Relaxed structures from a DFT study of the reaction BH3(g) → BH2* + H* (dissociative adsorption) at neighbouring atoms of two dimers in one row (bare Si and bare Si) on clean Si(001)-2×1

They can include metastable forms and reference structures, such as a clean host or a free molecule. Learned potentials proposed many of the starting structures, and made any amorphous part.

A slab (BH35Si112), relaxed in r2SCAN+rVV10 with the first 64 atoms held:
148
Lattice="15.3748 0 0 0 15.3748 0 0 0 25" pbc="T T F"
H 1.922 0.789 6
H 5.766 0.789 6
H 9.609 0.789 6
H 13.453 0.789 6
H 1.922 3.055 6
H 5.766 3.055 6
H 9.609 3.055 6
H 13.453 3.055 6
H 1.922 4.633 6
H 5.766 4.633 6
H 9.609 4.633 6
H 13.453 4.633 6
H 1.922 6.899 6
H 5.766 6.899 6
H 9.609 6.899 6
H 13.453 6.899 6
H 1.922 8.476 6
H 5.766 8.476 6
H 9.609 8.476 6
H 13.453 8.476 6
H 1.922 10.742 6
H 5.766 10.742 6
H 9.609 10.742 6
H 13.453 10.742 6
H 1.922 12.32 6
H 5.766 12.32 6
H 9.609 12.32 6
H 13.453 12.32 6
H 1.922 14.586 6
H 5.766 14.586 6
H 9.609 14.586 6
H 13.453 14.586 6
Si 1.922 1.922 6.968
Si 5.766 1.922 6.968
Si 9.609 1.922 6.968
Si 13.453 1.922 6.968
Si 1.922 5.766 6.968
Si 5.766 5.766 6.968
Si 9.609 5.766 6.968
Si 13.453 5.766 6.968
Si 1.922 9.609 6.968
Si 5.766 9.609 6.968
Si 9.609 9.609 6.968
Si 13.453 9.609 6.968
Si 1.922 13.453 6.968
Si 5.766 13.453 6.968
Si 9.609 13.453 6.968
Si 13.453 13.453 6.968
Si 0 1.922 8.327
Si 3.844 1.922 8.327
Si 7.687 1.922 8.327
Si 11.531 1.922 8.327
Si 0 5.766 8.327
Si 3.844 5.766 8.327
Si 7.687 5.766 8.327
Si 11.531 5.766 8.327
Si 0 9.609 8.327
Si 3.844 9.609 8.327
Si 7.687 9.609 8.327
Si 11.531 9.609 8.327
Si 0 13.453 8.327
Si 3.844 13.453 8.327
Si 7.687 13.453 8.327
Si 11.531 13.453 8.327
Si 3.864 0.001 9.685
Si 11.543 -0.001 9.688
Si 15.317 0.003 9.676
Si 3.901 3.841 9.677
Si 7.669 3.843 9.684
Si 11.586 3.845 9.688
Si 15.353 3.843 9.687
Si 3.864 7.686 9.682
Si 7.642 7.691 9.69
Si 11.555 7.689 9.683
Si 15.319 7.685 9.676
Si 3.903 11.533 9.677
Si 7.668 11.532 9.685
Si 11.577 11.529 9.69
Si 15.356 11.532 9.683
Si 7.63 15.372 9.687
Si 1.893 0.001 10.938
Si 1.95 3.843 10.939
Si 1.895 7.685 10.938
Si 1.951 11.532 10.937
Si 9.63 3.852 10.953
Si 9.601 7.705 10.958
Si 9.623 11.526 10.963
Si 9.581 15.366 10.961
Si 5.74 -0.001 11.143
Si 13.431 0.01 11.127
Si 5.786 3.834 11.129
Si 13.476 3.845 11.146
Si 5.744 7.684 11.132
Si 13.438 7.677 11.13
Si 5.785 11.536 11.132
Si 13.475 11.53 11.133
Si 1.92 1.922 12.266
Si 9.607 1.924 12.278
Si 1.921 5.764 12.266
Si 9.639 5.782 12.27
Si 1.925 9.609 12.261
Si 9.609 9.621 12.305
Si 9.58 13.437 12.296
Si 1.924 13.454 12.264
Si 5.751 5.753 12.528
Si 5.755 9.608 12.527
Si 13.474 9.601 12.525
Si 5.769 13.455 12.548
Si 13.475 13.464 12.522
Si 5.764 1.922 12.552
Si 13.452 1.92 12.552
Si 13.449 5.765 12.556
Si 0.106 1.814 13.803
Si 7.787 1.81 13.816
Si 3.734 2.028 13.802
Si 11.424 2.027 13.811
Si 3.736 5.652 13.8
Si 11.418 5.703 13.806
Si 7.785 5.798 13.755
Si 0.106 5.872 13.8
Si 0.113 9.496 13.796
Si 7.771 9.601 13.779
Si 11.461 9.607 13.778
Si 3.739 9.717 13.793
Si 3.74 13.346 13.797
Si 11.456 13.423 13.772
Si 7.786 13.505 13.819
Si 0.111 13.564 13.8
Si 0.989 3.844 14.537
Si 8.723 3.812 14.538
Si 2.858 7.686 14.529
Si 0.99 11.529 14.529
Si 2.851 15.372 14.534
Si 10.504 0.022 14.55
Si 10.813 7.674 14.922
Si 8.426 7.693 15.001
Si 8.26 11.538 14.995
Si 10.925 11.519 15.009
Si 10.936 3.858 15.24
Si 8.288 15.353 15.237
Si 0.628 0 15.264
Si 3.214 3.841 15.263
Si 0.635 7.685 15.258
Si 3.215 11.53 15.253
H 7.886 7.659 16.389
B 9.573 11.504 16.5
H 9.61 10.437 17.052
H 9.595 12.546 17.095
